Relaxed structures: amorphous SiO2/HfO2 with an oxide layer of 75% Y and 25% Zr

Each slab has the added oxide between SiO2 below and HfO2 above. Learned potentials melted, quenched and relaxed it. DFT then relaxed only its middle, for up to 12 steps.

A slab (Hf24O109Si24Y6Zr2), relaxed in r2SCAN:
165
Lattice="10.5 0 0 0 10.5 0 0 0 29" pbc="T T F"
O 4.413 2.258 5.262
O 3.94 5.146 5.312
O 2.058 3.404 5.451
O 4.41 7.723 5.566
O 2.868 0.084 5.723
O 1.858 6.798 5.721
O 5.436 10.142 5.653
Si 3.628 3.621 5.796
O 9.622 7.086 5.77
O 7.02 7.79 5.928
Si 4.308 0.776 6.011
O 0.536 1.276 5.959
Si 3.434 6.524 6.048
O 0.703 9.109 6.14
Si 5.616 8.594 6.217
O 10.113 3.799 6.291
Si 0.883 2.815 6.38
O 7.891 5.193 6.401
Si 0.564 7.515 6.398
Si 8.194 6.815 6.521
Si 1.424 10.497 6.459
O 8.135 2.381 7.112
Si 8.693 3.921 7.065
O 3.928 3.719 7.385
O 4.317 1.161 7.602
O 3.536 6.479 7.658
O 5.439 8.671 7.834
O 1.507 2.741 7.896
O 0.491 7.145 7.994
O 1.609 0.13 8.081
O 6.822 0.281 8.13
O 8.406 7.182 8.102
Si 4.563 2.6 8.339
Si 7.302 1.797 8.396
O 6.127 2.892 8.437
O 8.848 4.271 8.625
Si 1.221 1.483 8.883
Si 9.74 7.282 9.04
Si 6.03 9.64 8.984
Si 3.324 6.787 9.248
O 10.204 0.965 9.294
O 2.61 8.184 9.506
O 9.896 8.755 9.667
O 6.992 5.714 9.848
O 7.862 2.065 9.883
O 4.106 2.705 9.878
O 6.802 8.498 9.935
Si 8.45 5.06 9.983
O 2.442 5.592 9.986
O 4.99 10.334 9.964
O 4.727 6.823 10.091
O 9.585 6.212 10.186
O 1.982 1.549 10.262
Si 10.037 10.183 10.338
Si 6.276 7.042 10.491
Y 3.049 9.868 10.596
O 8.681 0.03 11.138
Si 8.391 1.613 11.31
O 8.517 4.302 11.425
Si 4.029 2.847 11.483
Si 2.074 5.213 11.508
O 0.729 10.229 11.454
O 9.863 2.369 11.681
O 2.636 3.691 11.822
O 0.516 4.929 11.799
O 6.596 6.913 12.088
O 5.238 3.581 12.152
O 3.511 1.44 12.277
Zr 1.336 1.684 12.255
Si 9.929 3.951 12.509
O 2.639 6.348 12.517
O 7.471 1.879 12.581
O 3.383 9.01 12.661
Y 6.879 4.525 13.104
Si 3.104 7.603 13.448
O 0.537 3.066 13.585
O 9.122 4.619 13.745
O 8.358 9.876 13.695
O 1.27 0.446 13.87
Y 7.017 8.135 13.868
Y 3.52 0.221 14.216
O 4.499 7.196 14.214
Hf 10.222 9.579 14.428
O 5.769 10.236 14.416
Hf 7.479 1.033 14.457
O 9.348 7.759 14.535
O 1.884 7.98 14.496
O 7.133 3.036 14.783
O 7.068 6.046 14.803
O 9.476 1.017 15.201
O 2.59 2.228 15.376
Hf 0.594 2.272 15.546
O 4.933 4.344 15.519
Y 9.289 5.896 15.491
Hf 5.285 6.312 15.897
O 3.586 9.53 16.078
O 6.312 8.085 16.307
O 0.45 9.509 16.271
O 6.578 1.056 16.394
O 0.379 4.085 16.395
Zr 6.426 3.142 16.608
Y 3.162 3.924 16.643
Hf 2.097 7.997 16.593
Hf 5.482 9.826 16.602
O 3.402 6.406 16.723
O 0.543 6.698 16.912
O 8.204 2.953 17.507
O 6.203 5.213 17.519
O 1.027 1.569 17.581
O 4.726 2.675 17.782
O 8.668 5.89 18.025
Hf 0.393 10.154 18.18
Hf 0.368 5.225 18.289
O 1.815 8.907 18.381
O 5.093 10.214 18.469
O 2.103 4.22 18.622
O 9.19 9.211 18.607
Si 7.227 5.369 18.742
Hf 5.018 1.43 19.302
Hf 1.416 2.462 19.434
Hf 8.509 2.513 19.411
O 10.212 3.678 19.436
Hf 8.807 7.567 19.491
O 7.253 4.072 19.666
O 6.982 6.644 19.743
O 10.327 1.1 19.817
O 6.949 1.277 19.891
O 3.111 1.376 19.89
O 10.417 6.511 19.855
O 1.581 2.476 21.554
O 5.082 2.474 21.551
O 8.583 2.473 21.552
O 1.581 7.726 21.561
O 5.081 7.724 21.556
O 8.586 7.723 21.559
O 5.084 10.448 21.748
O 1.583 5.2 21.754
O 5.082 5.2 21.752
O 8.585 5.198 21.751
O 1.584 10.449 21.751
O 8.587 10.447 21.751
Hf 3.334 1.063 22.036
Hf 6.836 1.061 22.036
Hf 10.335 1.063 22.038
Hf 3.333 6.314 22.044
Hf 6.834 6.312 22.042
Hf 10.334 6.314 22.045
Hf 1.583 3.726 23.14
Hf 5.083 3.724 23.137
Hf 8.584 3.724 23.138
Hf 1.584 8.979 23.144
Hf 5.084 8.977 23.14
Hf 8.586 8.976 23.142
O 3.336 2.432 23.507
O 6.833 2.432 23.505
O 10.331 2.431 23.51
O 3.339 7.683 23.516
O 6.831 7.684 23.511
O 10.332 7.681 23.52
O 3.332 4.872 23.567
O 6.833 4.872 23.565
O 10.334 4.872 23.567
O 3.333 10.125 23.564
O 6.835 10.125 23.563
O 10.336 10.123 23.567

A slab (Hf24O109Si24Y6Zr2), relaxed in r2SCAN:
165
Lattice="10.5 0 0 0 10.5 0 0 0 29" pbc="T T F"
O 0.461 9.756 5.084
O 0.655 1.933 5.189
O 9.621 7.134 5.279
O 3.019 0.403 5.517
O 9.746 4.379 5.583
Si 1.363 0.512 5.693
Si 9.87 8.713 5.777
O 8.379 9.39 5.767
Si 10.28 2.947 6.174
Si 9.252 5.818 6.227
O 5.738 10.232 6.197
O 7.651 5.815 6.632
O 3.642 8.702 6.635
Si 4.124 10.233 6.574
O 8.962 2.128 6.712
O 4.944 6.432 6.71
Si 7.14 9.61 6.824
O 2.16 6.698 7.173
O 0.056 8.493 7.23
O 1.25 0.537 7.31
Si 3.674 7.267 7.345
Si 6.43 6.566 7.425
O 0.745 3.134 7.49
O 6.796 8.162 7.488
O 10.139 5.967 7.583
Si 0.728 7.141 7.826
O 7.773 0.113 7.938
O 4.055 0.388 8.068
Si 8.644 1.46 8.164
Si 0.999 1.764 8.346
O 6.143 5.999 8.946
O 3.961 7.389 8.941
O 10.064 1.264 8.971
O 7.924 2.633 9.031
O 2.282 1.942 9.302
Si 3.438 0.795 9.448
O 0.891 7.551 9.38
Si 4.859 6.4 9.933
O 2.739 9.967 10.029
Si 8.531 3.142 10.448
O 10.104 3.733 10.383
O 4.59 1.247 10.465
O 3.945 5.182 10.621
O 7.733 4.506 10.94
Si 0.633 7.572 10.962
O 5.428 7.207 11.227
O 0.735 6.05 11.39
O 9.7 8.134 11.442
Si 2.219 9.946 11.544
O 0.948 0.462 11.58
O 8.406 2.055 11.576
Si 0.312 4.527 11.589
O 1.771 8.412 11.793
O 1.778 3.923 11.952
Si 3.362 4.4 11.975
Si 4.514 1.354 12.091
O 4.155 2.973 12.223
O 7.308 8.676 12.384
O 3.425 0.087 12.492
Si 7.949 4.758 12.518
Si 6.279 7.44 12.577
O 9.633 4.67 12.807
Si 8.893 8.675 12.752
O 9.162 10.284 12.836
Si 0.096 0.578 12.938
O 5.831 1.119 12.921
O 7.393 6.236 12.9
O 3.716 5.157 13.358
O 7.15 3.782 13.481
Y 7.828 1.633 13.583
O 10.219 1.972 13.624
O 5.527 7.564 13.983
O 0.971 10.342 14.074
O 9.296 7.983 14.159
Y 5.006 3.436 14.476
O 3.705 1.796 14.601
O 2.701 8.466 14.82
Zr 3.616 10.396 14.959
Y 0.071 4.557 15.09
Y 3.671 6.615 15.109
O 6.523 2.237 15.464
Y 7.245 6.864 15.493
O 1.383 3.048 15.61
Y 0.624 8.631 15.582
Zr 0.455 1.402 15.652
O 9.078 2.695 15.794
O 5.524 5.39 15.835
O 1.696 5.886 15.832
O 8.917 5.682 15.976
O 5.241 10.131 15.991
O 9.486 10.347 16.033
O 1.997 0.103 16.253
Si 7.65 2.65 16.51
O 7.305 3.924 17.506
O 3.788 6.604 17.648
O 7.561 1.471 17.677
O 3.727 4.09 17.695
O 0.195 4.16 17.706
O 7.188 6.602 17.746
O 0.294 1.351 17.849
O 0.41 9.243 17.835
O 7.289 9.376 17.81
Hf 1.966 5.289 17.933
O 0.191 6.639 17.879
O 3.695 9.255 17.904
O 3.805 1.27 17.968
Hf 5.41 5.248 17.963
Hf 5.425 10.353 17.996
Hf 9.089 10.409 18.043
Hf 9.051 5.352 18.053
Hf 2.098 10.482 18.313
Hf 0.236 2.72 19.34
Hf 3.752 2.717 19.305
Hf 3.765 7.827 19.348
Hf 7.261 7.927 19.344
Hf 7.27 2.606 19.434
O 1.977 3.787 19.449
O 5.57 3.76 19.418
Hf 0.3 7.901 19.41
O 8.956 3.803 19.497
O 5.51 8.966 19.556
O 9.053 8.991 19.553
O 5.701 1.192 19.729
O 2.058 6.439 19.701
O 5.472 6.434 19.729
O 9.014 1.225 19.78
O 1.988 1.309 19.849
O 8.943 6.483 19.787
O 2.035 8.996 19.753
O 0.275 2.361 21.466
O 3.772 2.362 21.463
O 7.273 2.363 21.464
O 0.277 7.613 21.46
O 3.775 7.612 21.461
O 7.277 7.614 21.46
O 0.271 5.085 21.66
O 3.775 5.086 21.659
O 7.272 5.085 21.658
O 0.274 10.334 21.66
O 3.774 10.335 21.656
O 7.276 10.337 21.658
Hf 2.024 0.949 21.948
Hf 5.525 0.95 21.945
Hf 9.026 0.95 21.949
Hf 2.023 6.199 21.944
Hf 5.524 6.201 21.945
Hf 9.022 6.199 21.946
Hf 0.273 3.613 23.05
Hf 3.773 3.613 23.048
Hf 7.271 3.613 23.048
Hf 0.274 8.861 23.047
Hf 3.774 8.863 23.046
Hf 7.275 8.864 23.046
O 2.024 2.317 23.421
O 5.523 2.317 23.418
O 9.025 2.318 23.421
O 2.023 7.567 23.415
O 5.526 7.569 23.416
O 9.024 7.568 23.417
O 2.023 4.759 23.471
O 5.523 4.759 23.473
O 9.02 4.759 23.474
O 2.025 10.008 23.473
O 5.523 10.009 23.47
O 9.023 10.01 23.475

A slab (Hf24O109Si24Y6Zr2), relaxed in r2SCAN:
165
Lattice="10.5 0 0 0 10.5 0 0 0 29" pbc="T T F"
O 3.448 8.718 5.096
O 6.03 9.548 5.226
O 0.634 7.739 5.251
O 8.596 8.468 5.585
O 4.009 0.845 5.693
Si 2.166 7.961 5.822
Si 4.506 9.771 5.808
O 7.993 0.663 5.858
O 9.42 3.087 5.976
O 2.666 6.396 6.048
Si 7.485 9.611 5.999
O 9.349 5.873 6.068
Si 9.773 7.464 6.141
O 10.472 0.589 6.242
O 3.148 3.468 6.16
Si 9.185 1.55 6.536
Si 3.411 1.947 6.755
Si 9.834 4.478 6.781
Si 2.521 4.906 6.756
O 0.948 4.583 6.93
O 1.863 9.152 6.936
Si 1.078 0.036 7.298
O 2.069 1.305 7.413
O 4.611 9.432 7.405
O 7.209 9.273 7.562
O 10.144 7.732 7.717
O 8.902 1.745 8.136
O 4.399 2.02 8.053
O 3.348 5.159 8.114
O 9.188 4.302 8.27
Si 5.838 8.989 8.36
O 0.243 10.16 8.638
O 5.655 7.423 8.748
Si 0.06 8.572 9.052
Si 9.052 3.017 9.234
O 1.34 7.83 9.597
Si 4.225 1.959 9.692
Si 3.336 4.832 9.674
O 5.93 9.74 9.731
O 4.061 3.505 10.111
O 6.497 5.346 10.11
Si 5.569 6.637 10.144
O 2.887 1.15 10.191
O 10.361 3.157 10.23
O 7.83 3.213 10.262
O 1.867 4.856 10.289
O 9.49 8.743 10.331
O 4.011 6.134 10.406
O 5.551 1.523 10.495
Si 6.421 0.225 10.892
O 8.05 0.433 10.853
O 0.363 0.424 11.043
Si 0.617 4.252 11.173
Si 7.091 4.308 11.236
Si 9.438 10.137 11.241
Si 1.986 0.344 11.288
Y 2.037 7.166 11.412
O 5.856 7.577 11.375
O 0.039 5.686 11.605
O 2.571 9.386 11.603
O 5.995 3.635 12.211
O 5.932 10.033 12.276
O 7.917 5.125 12.393
O 1.253 3.493 12.467
Si 5.821 8.455 12.724
O 2.143 1.028 12.802
O 9.332 9.733 12.793
Y 9.463 7.095 12.902
O 1.046 7.785 13.185
O 7.258 8.058 13.4
Si 1.337 2.276 13.535
O 4.442 8.155 13.538
O 10.364 1.782 13.945
Y 2.533 9.383 13.941
Hf 6.579 4.347 14.019
Hf 9.363 0.173 14.653
O 2.314 2.601 14.819
O 9.055 6.022 14.769
O 6.108 6.084 14.809
O 6.954 0.626 14.911
O 5.04 3.326 14.876
O 4.081 0.098 15.243
O 9.292 8.651 15.25
O 7.842 3.616 15.394
O 3.11 5.086 15.363
Zr 7.482 7.567 15.378
O 0.812 10.235 15.425
Si 3.55 3.565 15.477
Si 5.65 10.405 15.637
Y 4.167 6.901 15.732
O 2.306 8.101 15.844
O 5.951 8.793 15.86
O 8.966 1.036 16.442
Hf 9.115 5.018 16.498
Zr 0.546 8.523 16.609
Hf 7.274 2.147 16.791
Y 2.449 0.942 16.933
O 3.537 2.931 17.011
O 7.913 6.453 17.03
O 5.882 0.589 17.124
O 10.46 6.367 17.614
O 4.936 6.498 17.645
O 0.567 2.04 17.661
O 8.64 3.503 17.776
O 9.305 9.076 17.791
O 6.037 3.121 18.13
O 1.194 9.928 18.131
O 3.9 10.118 18.242
Hf 9.687 0.538 18.265
O 7.71 0.972 18.793
Hf 8.627 7.423 18.799
Hf 4.169 3.125 18.99
O 2.277 7.663 19.036
O 6.937 8.427 19.071
Hf 5.906 10.296 19.064
O 2.297 4.499 19.172
O 2.618 1.771 19.298
Hf 0.96 2.909 19.424
O 7.503 5.8 19.407
Hf 5.623 6.665 19.382
Hf 1.085 6.171 19.454
Hf 2.708 9.466 19.6
Y 7.538 3.635 19.681
O 5.065 1.369 19.978
O 10.157 1.41 20.021
O 10.215 4.622 19.958
O 4.989 4.737 19.987
O 10.162 7.768 19.986
O 4.613 8.451 20.026
O 1.006 3.006 21.614
O 6.256 2.995 21.615
O 1.009 6.494 21.609
O 6.258 6.498 21.612
O 1.008 9.997 21.613
O 6.259 9.992 21.614
O 3.731 2.995 21.808
O 8.979 3 21.805
O 3.733 6.495 21.805
O 8.982 6.498 21.802
O 3.733 9.994 21.805
O 8.984 10 21.808
Hf 4.847 1.244 22.099
Hf 10.097 1.251 22.098
Hf 4.848 4.746 22.098
Hf 10.1 4.749 22.095
Hf 4.851 8.244 22.098
Hf 10.1 8.246 22.093
Hf 2.263 2.997 23.197
Hf 7.513 2.997 23.198
Hf 2.264 6.494 23.194
Hf 7.516 6.495 23.195
Hf 2.264 9.994 23.196
Hf 7.514 9.995 23.197
O 3.41 1.243 23.621
O 6.22 1.246 23.568
O 8.661 1.248 23.623
O 0.97 1.252 23.567
O 3.413 4.745 23.622
O 6.222 4.749 23.568
O 8.664 4.747 23.621
O 0.971 4.752 23.571
O 0.972 8.246 23.565
O 3.413 8.244 23.622
O 6.223 8.247 23.572
O 8.664 8.245 23.618

A slab (Hf24O109Si24Y6Zr2), relaxed in r2SCAN:
165
Lattice="10.5 0 0 0 10.5 0 0 0 29" pbc="T T F"
O 0.962 0.732 5.24
O 6.463 9.793 5.187
O 8.982 10.395 5.247
O 8.366 7.775 5.425
O 3.79 0.089 5.468
O 9.45 2.54 5.488
O 7.145 3.904 5.568
Si 9.97 1.032 5.848
O 9.337 5.275 5.798
Si 7.912 9.303 5.766
O 4.889 5.607 5.871
O 4.597 8.189 5.915
Si 5.062 9.721 6.025
Si 2.286 0.317 6.104
O 4.737 3.018 6.111
Si 8.681 3.822 6.135
Si 5.747 4.28 6.302
Si 9.066 6.73 6.479
Si 4.341 6.861 6.776
O 0.046 7.358 6.809
O 1.889 9.407 6.816
O 2.49 1.681 6.978
O 2.732 6.909 7.121
Si 3.699 2.698 7.3
Si 1.471 7.931 7.373
O 7.829 9.237 7.399
O 9.979 0.842 7.464
O 5.452 10.163 7.564
O 8.011 6.479 7.739
O 8.748 3.639 7.755
O 3.157 4.156 7.841
O 6.177 4.528 7.853
O 5.326 6.929 8.085
O 4.516 2.015 8.519
O 0.675 4.201 8.479
Si 6.609 5.971 8.46
Si 6.807 9.943 8.454
O 7.63 0.776 8.882
Si 9.268 0.802 8.915
O 1.476 8.277 8.944
Si 2.148 4.56 9.049
Si 9.727 3.753 9.064
O 2.35 6.054 9.636
O 6.507 8.882 9.634
O 9.638 2.212 9.654
O 9.803 10.163 9.917
Si 4.229 1.553 10.033
O 6.737 5.744 10.06
Si 2.428 7.646 10.087
O 4.864 0.119 10.27
O 3.935 8.178 10.278
O 2.619 1.407 10.353
O 2.092 3.885 10.533
O 9.524 4.549 10.455
Si 5.233 9.106 10.646
O 4.889 2.64 10.978
Si 2.07 2.507 11.415
O 1.545 7.729 11.408
Si 9.508 9.844 11.502
Si 6.653 5.248 11.636
O 8.842 8.369 11.582
Y 0.647 5.729 11.658
O 8.322 0.404 12.004
O 0.6 2.345 12.037
Y 8.899 2.579 11.98
O 7.09 3.705 12.033
O 5.757 9.033 12.15
O 5.17 5.184 12.259
O 7.712 6.175 12.441
O 0.266 10.006 12.478
O 2.975 2.633 12.729
Hf 4.929 3.215 12.862
O 2.311 5.69 12.879
Si 8.626 7.415 12.907
O 10.127 6.878 13.248
Zr 6.806 10.209 13.412
O 5.539 1.314 13.63
Y 1.547 8.44 13.555
O 2.866 10.177 13.603
Y 1.031 1.097 14.043
O 9.266 2.274 14.085
O 7.898 8.284 14.055
Si 2.997 5.493 14.288
O 3.989 4.231 14.582
O 3.618 6.962 14.711
O 5.737 9.531 14.991
Hf 4.063 0.191 15.065
O 0.638 9.664 15.134
O 8.088 0.025 15.234
O 2.888 1.78 15.255
O 1.79 5.184 15.353
Hf 8.664 1.842 15.878
O 0.594 2.299 16.102
O 6.758 2.285 16.14
Hf 2.399 3.489 16.127
Si 4.077 7.667 16.122
O 3.309 9.07 16.083
Zr 7.35 8.806 16.186
O 5.681 7.431 16.451
O 8.98 7.868 17.08
Y 0.345 9.113 17.127
O 4.366 0.63 17.357
O 3.99 3.504 17.423
O 3.472 6.883 17.447
O 9.668 0.575 17.536
O 8.998 3.322 17.489
Hf 5.672 2.164 17.756
O 7.136 9.811 17.898
O 1.511 3.98 18.026
Hf 0.246 2.365 18.115
Y 5.489 5.925 18.166
O 6.192 3.984 18.49
O 0.749 7.114 18.518
O 1.955 9.344 18.595
O 7.541 6.02 18.706
O 1.942 1.66 19.001
Hf 9.235 7.05 18.985
Hf 3.39 0.142 19.061
Hf 8.363 0.225 19.145
O 7.128 1.811 19.102
Hf 3.052 3.529 19.231
Hf 8.075 3.887 19.171
Hf 2.589 7.451 19.183
O 3.848 5.46 19.631
O 9.427 8.983 19.646
O 4.376 1.974 19.672
O 9.563 1.999 19.727
O 9.653 5.189 19.727
O 4.178 8.824 19.673
O 3.018 0.158 21.321
O 8.271 0.164 21.307
O 3.019 3.647 21.328
O 8.271 3.66 21.307
O 3.021 7.146 21.321
O 8.273 7.157 21.305
O 0.296 0.16 21.517
O 5.542 0.16 21.505
O 0.297 3.658 21.52
O 5.544 3.658 21.511
O 0.299 7.16 21.512
O 5.545 7.156 21.501
Hf 4.424 1.908 21.807
Hf 9.68 1.91 21.799
Hf 4.426 5.406 21.806
Hf 9.682 5.41 21.795
Hf 4.428 8.906 21.798
Hf 9.683 8.91 21.796
Hf 1.764 0.156 22.908
Hf 7.012 0.16 22.89
Hf 1.762 3.655 22.912
Hf 7.015 3.66 22.892
Hf 1.763 7.155 22.906
Hf 7.015 7.159 22.887
O 0.612 1.907 23.336
O 3.055 1.9 23.285
O 5.863 1.909 23.326
O 8.302 1.913 23.264
O 0.611 5.41 23.332
O 3.054 5.404 23.28
O 5.864 5.413 23.326
O 8.303 5.413 23.259
O 0.612 8.907 23.334
O 3.055 8.901 23.269
O 5.864 8.91 23.32
O 8.302 8.91 23.257

A slab (Hf24O109Si24Y6Zr2), relaxed in r2SCAN:
165
Lattice="10.5 0 0 0 10.5 0 0 0 29" pbc="T T F"
O 3.967 4.629 5.101
O 3.258 1.998 5.336
O 1.226 3.705 5.392
O 4.621 7.228 5.434
Si 2.859 3.557 5.696
O 6.643 5.344 5.764
Si 5.016 5.669 5.848
O 9.304 4.615 6.144
O 6.356 9.007 6.098
O 9.648 1.973 6.165
O 8.404 7.239 6.202
O 3.869 9.921 6.153
O 8.76 9.915 6.325
Si 10.417 3.417 6.375
Si 4.815 8.59 6.368
Si 8.084 5.656 6.529
Si 3.644 0.997 6.583
Si 7.81 8.662 6.73
Si 8.967 0.831 7.113
O 5.014 1.647 7.172
O 2.965 3.715 7.307
O 4.716 5.544 7.426
O 2.458 1.23 7.725
O 7.546 1.38 7.671
O 0.539 3.223 7.893
O 4.599 8.04 7.897
O 2.336 6.853 8.081
O 8.011 5.58 8.157
Si 6.07 1.26 8.319
Si 2.073 2.758 8.26
Si 3.93 6.607 8.323
O 9.85 0.458 8.408
O 7.625 8.585 8.363
O 5.637 10.237 8.687
O 10.43 6.488 8.881
O 0.984 8.976 8.973
Si 1.25 7.367 9.175
Si 9.021 5.795 9.411
Si 6.452 9.027 9.365
O 6.099 2.226 9.612
Si 0.185 10.234 9.561
O 2.377 3.144 9.777
O 4.035 6.082 9.848
O 5.907 7.608 10.023
O 8.961 4.323 10.079
O 1.144 0.833 10.295
O 8.428 6.805 10.617
O 1.837 7.069 10.67
O 7.263 9.319 10.768
O 9.814 9.704 10.819
Si 7.132 7.7 11.116
Si 5.877 2.36 11.232
Si 3.171 6.257 11.209
Si 2.993 3.197 11.269
O 4.266 2.244 11.365
O 9.934 2.435 11.557
Si 9.565 4.018 11.572
Si 0.756 1.554 11.698
O 3.06 4.721 11.756
O 0.144 5.16 11.757
O 6.592 1.052 11.891
O 6.276 3.66 12.052
O 2 2.382 12.29
Si 9.953 9.685 12.426
O 3.655 7.119 12.496
O 6.956 7.393 12.653
O 0.482 0.412 12.849
O 8.583 4.301 12.865
Y 9.264 6.431 12.945
O 0.05 8.292 12.92
O 8.519 9.987 13.081
Si 7.226 0.461 13.242
Y 5.136 8.123 13.853
Zr 6.789 4.022 14.03
Y 1.921 7.744 14.024
O 3.066 9.51 13.968
O 6.098 10.189 14.126
O 7.724 1.694 14.192
O 0.717 5.711 14.324
O 5.728 5.623 14.591
Y 2.423 0.864 14.792
O 0.898 2.839 14.761
O 5.378 2.759 14.752
O 8.541 6.479 14.933
Si 1.405 4.376 15.035
O 2.997 4.647 15.208
Y 9.463 1.85 15.621
O 4.025 7.51 15.674
O 0.585 8.028 15.739
Hf 5.976 1.247 15.799
O 0.626 0.279 15.937
O 7.99 3.684 15.852
Zr 9.947 6.401 16.147
O 4.219 0.422 16.172
Hf 4.467 5.656 16.154
O 0.741 4.726 16.512
O 7.661 0.191 16.551
O 6.14 5.407 17.373
Hf 0.603 9.312 17.382
O 6.193 2.418 17.56
O 9.303 7.886 17.646
Y 3.949 9.21 17.674
O 9.43 2.587 17.792
Hf 7.564 4.082 17.841
O 2.126 7.952 17.758
O 6.038 8.274 17.818
O 2.212 2.821 17.878
O 9.319 5.26 17.905
Hf 7.787 9.348 18.066
Hf 0.577 3.824 18.301
O 3.923 5.949 18.303
O 2.011 10.435 18.302
O 9.681 10.282 18.489
O 4.394 0.375 19.055
Hf 5.812 6.704 19.127
Hf 2.608 1.538 19.306
O 7.366 0.299 19.398
Hf 9.153 1.42 19.449
Hf 5.8 1.68 19.402
O 0.885 5.396 19.442
Hf 9.305 6.695 19.427
Hf 2.356 6.841 19.37
O 7.46 5.546 19.482
O 7.643 2.857 19.774
O 4.116 7.948 19.843
O 7.74 8.05 19.812
O 0.564 2.396 19.86
O 4.169 2.808 19.901
O 0.522 7.937 19.856
O 2.368 1.571 21.503
O 5.865 1.572 21.502
O 9.363 1.57 21.499
O 2.368 6.821 21.502
O 5.861 6.821 21.504
O 9.366 6.82 21.499
O 2.369 4.098 21.695
O 5.862 4.098 21.696
O 9.367 4.096 21.694
O 2.368 9.347 21.695
O 5.864 9.349 21.693
O 9.366 9.347 21.694
Hf 0.618 2.982 21.982
Hf 4.115 2.98 21.986
Hf 7.615 2.982 21.983
Hf 0.616 8.233 21.98
Hf 4.116 8.23 21.984
Hf 7.615 8.233 21.983
Hf 2.368 0.317 23.086
Hf 5.867 0.318 23.086
Hf 9.367 0.32 23.083
Hf 2.368 5.567 23.085
Hf 5.865 5.566 23.087
Hf 9.367 5.567 23.082
O 0.612 1.613 23.456
O 4.12 1.611 23.462
O 7.618 1.612 23.458
O 0.619 4.419 23.509
O 4.114 4.417 23.517
O 7.615 4.417 23.509
O 0.613 6.861 23.452
O 4.116 6.86 23.46
O 7.618 6.859 23.453
O 0.619 9.671 23.507
O 4.117 9.668 23.513
O 7.615 9.669 23.509

A slab (Hf24O109Si24Y6Zr2), relaxed in r2SCAN:
165
Lattice="10.5 0 0 0 10.5 0 0 0 30" pbc="T T F"
O 2.502 4.258 5.481
O 5.231 5.897 5.703
O 10.445 3.09 5.9
Si 3.899 4.96 6.131
O 7.493 2.953 6.325
O 7.966 6.501 6.36
Si 1.437 3.488 6.494
O 4.702 3.563 6.458
Si 9.06 3.06 6.84
Si 6.396 6.218 6.847
O 0.376 6.528 6.873
O 3.147 6.063 7.103
O 2.119 2.193 7.158
Si 6.14 3.351 7.208
Si 9.309 6.097 7.243
O 9.16 4.525 7.484
O 5.918 7.503 7.703
O 6.425 4.864 7.785
Si 1.668 5.991 7.794
O 9.197 1.808 7.873
O 1.319 4.409 7.854
O 5.834 2.175 8.277
O 5.696 10.062 8.442
O 3.481 0.656 8.523
Si 2.323 1.757 8.711
O 9.209 6.753 8.691
Si 5.029 0.92 8.942
Si 6.169 8.598 8.863
O 7.749 8.847 9.054
O 0.892 1.212 9.232
O 1.892 6.64 9.273
Si 9.854 1.72 9.356
O 2.921 2.85 9.72
Si 8.788 7.834 9.786
O 10.001 3.235 10
O 5.476 8.036 10.219
O 9.066 0.789 10.428
O 10.269 8.262 10.38
O 5.12 0.891 10.529
Si 0.94 7.072 10.545
O 10.495 5.801 10.815
O 7.909 7.307 11.101
Si 0.073 4.218 11.152
Si 2.937 3.139 11.314
Si 6.258 7.415 11.511
O 4.343 3.848 11.581
O 1.619 4.036 11.563
O 1.855 7.506 11.823
O 5.805 5.94 11.877
Si 9.082 0.863 12.081
O 2.698 1.817 12.24
Y 4.724 10.312 12.247
O 9.599 4.108 12.401
O 0.132 1.253 12.462
O 7.954 1.954 12.485
O 2.229 9.952 12.607
Si 5.137 4.7 12.71
O 6.174 8.511 12.662
O 8.691 10.06 12.923
Si 1.597 0.95 13.084
O 5.255 1.664 13.111
Si 1.875 8.434 13.18
Y 8.764 7.943 13.272
O 6.43 3.973 13.443
Si 7.345 2.679 13.787
O 4.12 5.141 13.841
O 0.417 8.445 13.914
Si 9.538 4.462 13.965
O 8.762 5.862 14.2
O 2.881 8.183 14.416
O 0.565 4.541 14.515
O 8.655 3.257 14.604
O 1.616 1.073 14.68
Si 5.138 1.368 14.673
O 4.752 10.281 14.651
O 6.791 1.621 14.997
O 8.023 8.238 15.194
O 4.213 2.312 15.574
O 5.365 6.88 15.85
Y 7.987 10.263 15.848
Y 4.388 4.769 15.891
Si 0.827 5.088 16.041
Zr 1.095 8.608 15.992
Zr 4.549 8.644 15.969
Y 7.614 6.244 16.109
O 1.162 6.668 16.066
O 2.196 4.286 16.544
O 6.358 4.465 16.647
O 9.995 9.68 16.563
Y 2.328 1.827 16.653
O 9.873 4.816 16.717
O 2.739 9.57 16.68
O 6.136 9.618 16.713
O 8.014 0.407 18.206
O 1.153 0.46 18.336
O 3.852 2.814 18.258
O 7.97 5.754 18.329
O 4.423 8.248 18.311
O 0.928 3.048 18.426
O 4.405 5.41 18.376
O 0.977 8.363 18.364
O 4.443 0.281 18.516
O 8.023 3.201 18.543
O 8.032 8.422 18.454
O 0.976 5.601 18.578
Hf 6.346 4.47 18.657
Hf 6.243 9.713 18.748
Hf 9.756 9.69 18.667
Hf 2.628 4.421 18.845
Hf 9.718 4.46 18.752
Hf 2.751 9.672 18.838
Hf 4.412 1.776 19.939
Hf 8 1.778 19.925
Hf 4.469 6.96 19.925
Hf 0.966 1.771 19.996
Hf 0.957 7.034 19.99
Hf 7.976 7.087 19.971
O 9.727 0.638 20.098
O 6.282 0.697 20.143
O 6.237 5.935 20.122
O 9.656 5.919 20.217
O 2.699 0.634 20.309
O 6.048 3.191 20.286
O 2.748 5.914 20.273
O 9.755 3.159 20.436
O 2.71 8.396 20.409
O 6.172 8.437 20.381
O 9.766 8.451 20.383
O 2.658 3.19 20.472
O 0.948 2.037 22.084
O 4.445 2.037 22.084
O 7.947 2.039 22.083
O 0.949 7.287 22.086
O 4.446 7.287 22.087
O 7.95 7.288 22.086
O 0.953 4.564 22.281
O 4.452 4.563 22.28
O 7.952 4.566 22.278
O 0.951 9.813 22.28
O 4.451 9.813 22.28
O 7.951 9.814 22.277
Hf 2.701 3.449 22.57
Hf 6.202 3.45 22.568
Hf 9.702 3.451 22.568
Hf 2.701 8.699 22.572
Hf 6.201 8.701 22.569
Hf 9.701 8.7 22.57
Hf 0.952 0.786 23.668
Hf 4.452 0.786 23.668
Hf 7.952 0.786 23.666
Hf 0.954 6.035 23.67
Hf 4.453 6.034 23.67
Hf 7.953 6.035 23.669
O 2.698 2.079 24.043
O 6.199 2.08 24.039
O 9.699 2.08 24.039
O 2.699 7.329 24.045
O 6.199 7.33 24.042
O 9.701 7.33 24.043
O 2.704 4.887 24.095
O 6.204 4.888 24.094
O 9.703 4.889 24.094
O 2.702 10.137 24.094
O 6.203 10.139 24.093
O 9.701 10.138 24.094
